Relaxed structures from a DFT study of 4H-SiC (P63mc) with N on 2.08% of the C sites (1.0×10²¹ cm⁻³); periodic array of neutral dopants, site beside 4 Si (quasi-cubic), at the undoped r2SCAN lattice

They can include metastable forms, forms that only their symmetry keeps from distorting, and reference structures, such as a clean host or a free molecule. Many lattices were held, and may come from another functional.

A doped cell (47 C, 1 N and 48 Si atoms), relaxed in r2SCAN on the undoped crystal's lattice:
96
Lattice="0 0 -10.0772 -9.2335 -5.3309 0 -9.2335 5.3309 0" pbc="T T T"
Si -3.074 -0.002 -10.076
Si -0.004 -0.002 -10.076
Si -10.772 2.67 -10.076
C -10.772 -2.664 -8.19
C -7.697 -2.667 -8.188
C -4.618 -2.666 -8.19
C -15.392 -0.001 -8.188
C -12.311 0.003 -8.188
C -9.234 0.003 -8.188
C -6.153 -0.001 -8.188
C -3.072 -0.004 -8.169
C -0.006 -0.004 -8.169
C -10.772 2.673 -8.169
C -7.693 2.665 -8.19
C -4.615 2.664 -8.188
Si -6.158 -3.555 -7.56
Si -12.309 -3.548 -7.562
Si -9.236 -3.548 -7.562
Si -13.85 -0.888 -7.562
Si -10.772 -0.886 -7.56
Si -7.695 -0.888 -7.562
Si -4.621 -0.893 -7.562
Si -1.539 -0.888 -7.582
Si -12.318 1.776 -7.562
Si -9.227 1.776 -7.562
Si -6.153 1.776 -7.56
Si -7.69 4.438 -7.562
C -9.247 -3.566 -5.666
C -6.157 -3.555 -5.664
C -13.85 -0.888 -5.664
C -10.772 -0.887 -5.664
C -7.695 -0.888 -5.664
C -4.6 -0.894 -5.666
N -1.539 -0.888 -5.665
C -12.308 1.795 -5.666
C -9.237 1.795 -5.666
C -6.154 1.776 -5.664
C -3.064 1.765 -5.666
C -7.712 4.437 -5.666
Si -9.212 -5.318 -5.031
Si -10.772 -2.659 -5.031
Si -7.696 -2.669 -5.034
Si -4.622 -2.669 -5.031
Si -15.393 0.001 -5.034
Si -12.309 0.003 -5.034
Si -9.236 0.003 -5.034
Si -6.152 0.001 -5.034
Si -3.099 0.013 -5.031
Si -10.772 2.64 -5.031
Si -7.689 2.662 -5.031
Si -4.616 2.662 -5.034
C -3.065 -0.007 -3.163
C -0.013 -0.007 -3.163
C -10.772 2.68 -3.163
C -10.772 -2.664 -3.148
C -7.697 -2.667 -3.149
C -4.618 -2.666 -3.148
C -15.391 -0.002 -3.149
C -12.312 0.003 -3.149
C -9.233 0.003 -3.149
C -6.153 -0.002 -3.149
C -7.693 2.665 -3.148
C -4.614 2.664 -3.149
Si -10.772 -4.438 -2.517
Si -7.696 -4.443 -2.524
Si -12.312 -1.774 -2.518
Si -9.233 -1.774 -2.518
Si -6.158 -1.778 -2.518
Si -3.082 -1.779 -2.517
Si -13.852 0.887 -2.518
Si -10.772 0.89 -2.524
Si -7.692 0.887 -2.518
Si -4.616 0.888 -2.524
Si -9.23 3.552 -2.517
Si -6.153 3.553 -2.518
C -7.701 -4.446 -0.625
C -12.31 -1.775 -0.624
C -9.235 -1.775 -0.624
C -6.157 -1.779 -0.624
C -3.078 -1.777 -0.623
C -13.853 0.888 -0.624
C -10.772 0.896 -0.625
C -7.692 0.888 -0.624
C -4.61 0.885 -0.625
C -1.539 0.889 -0.623
C -9.233 3.554 -0.623
C -6.154 3.552 -0.624
Si -13.848 -2.665 -0.001
Si -10.772 -2.662 -0.002
Si -7.697 -2.665 -0.001
Si -4.62 -2.667 -0.002
Si -15.39 -0.003 -0.001
Si -12.313 0.002 -0.001
Si -9.232 0.002 -0.001
Si -6.155 -0.003 -0.001
Si -7.691 2.664 -0.002

A doped cell (47 C, 1 N and 48 Si atoms), relaxed in r2SCAN on the undoped crystal's lattice:
96
Lattice="0 0 -10.0772 -9.2335 -5.3309 0 -9.2335 5.3309 0" pbc="T T T"
C -10.767 -2.681 -8.191
C -7.7 -2.681 -8.191
C -4.615 -2.665 -8.19
C -15.406 0.003 -8.191
C -12.311 0 -8.189
C -9.233 -0.001 -8.19
C -6.156 0 -8.189
C -3.061 0.003 -8.191
N 0 0 -8.191
C -10.761 2.678 -8.191
C -7.706 2.678 -8.191
C -4.618 2.666 -8.19
Si -6.152 -3.552 -7.56
Si -13.856 -0.891 -7.555
Si -10.768 -0.892 -7.555
Si -7.699 -0.892 -7.555
Si -4.611 -0.891 -7.555
Si -12.31 1.783 -7.555
Si -9.233 1.772 -7.56
Si -6.157 1.783 -7.555
Si -3.082 1.779 -7.56
Si -9.233 -3.528 -7.549
Si -1.561 -0.902 -7.549
Si -7.672 4.429 -7.549
C -9.233 -3.565 -5.675
C -6.154 -3.553 -5.665
C -13.853 -0.887 -5.663
C -10.773 -0.892 -5.663
C -7.694 -0.892 -5.663
C -4.614 -0.887 -5.663
C -1.529 -0.883 -5.675
C -12.309 1.778 -5.663
C -9.233 1.775 -5.665
C -6.158 1.778 -5.663
C -3.08 1.778 -5.665
C -7.704 4.448 -5.675
Si -10.776 -2.666 -5.038
Si -7.691 -2.666 -5.038
Si -4.614 -2.664 -5.037
Si -15.388 0.003 -5.038
Si -12.311 0 -5.039
Si -9.233 -0.004 -5.037
Si -6.156 0 -5.039
Si -3.079 0.003 -5.038
Si 0 0 -5.031
Si -10.77 2.663 -5.038
Si -7.697 2.663 -5.038
Si -4.62 2.667 -5.037
C -4.617 -2.666 -3.15
C -12.311 0 -3.151
C -9.233 0 -3.15
C -6.156 0 -3.151
C -4.616 2.665 -3.15
C -10.77 -2.669 -3.149
C -7.697 -2.669 -3.149
C -15.393 0 -3.149
C -3.074 0 -3.149
C 0 0 -3.146
C -10.771 2.669 -3.149
C -7.696 2.669 -3.149
Si -7.695 -4.443 -2.516
Si -12.311 -1.777 -2.52
Si -9.233 -1.776 -2.52
Si -6.156 -1.777 -2.52
Si -3.079 -1.778 -2.52
Si -13.85 0.888 -2.52
Si -10.772 0.889 -2.52
Si -7.695 0.889 -2.52
Si -4.617 0.888 -2.52
Si -1.538 0.888 -2.516
Si -9.233 3.555 -2.516
Si -6.154 3.553 -2.52
C -7.701 -4.446 -0.609
C -12.31 -1.777 -0.625
C -9.233 -1.776 -0.624
C -6.157 -1.777 -0.625
C -3.078 -1.777 -0.624
C -13.851 0.887 -0.625
C -10.773 0.89 -0.625
C -7.694 0.89 -0.625
C -4.616 0.887 -0.625
C -1.533 0.885 -0.609
C -9.233 3.561 -0.609
C -6.155 3.554 -0.624
Si -10.774 -2.662 -0.002
Si -7.693 -2.662 -0.002
Si -4.62 -2.667 0
Si -15.386 0 -0.002
Si -12.311 0 -0.002
Si -9.233 0.004 0
Si -6.156 0 -0.002
Si -3.081 0 -0.002
Si 0 0 -0.026
Si -10.774 2.663 -0.002
Si -7.693 2.663 -0.002
Si -4.613 2.664 0
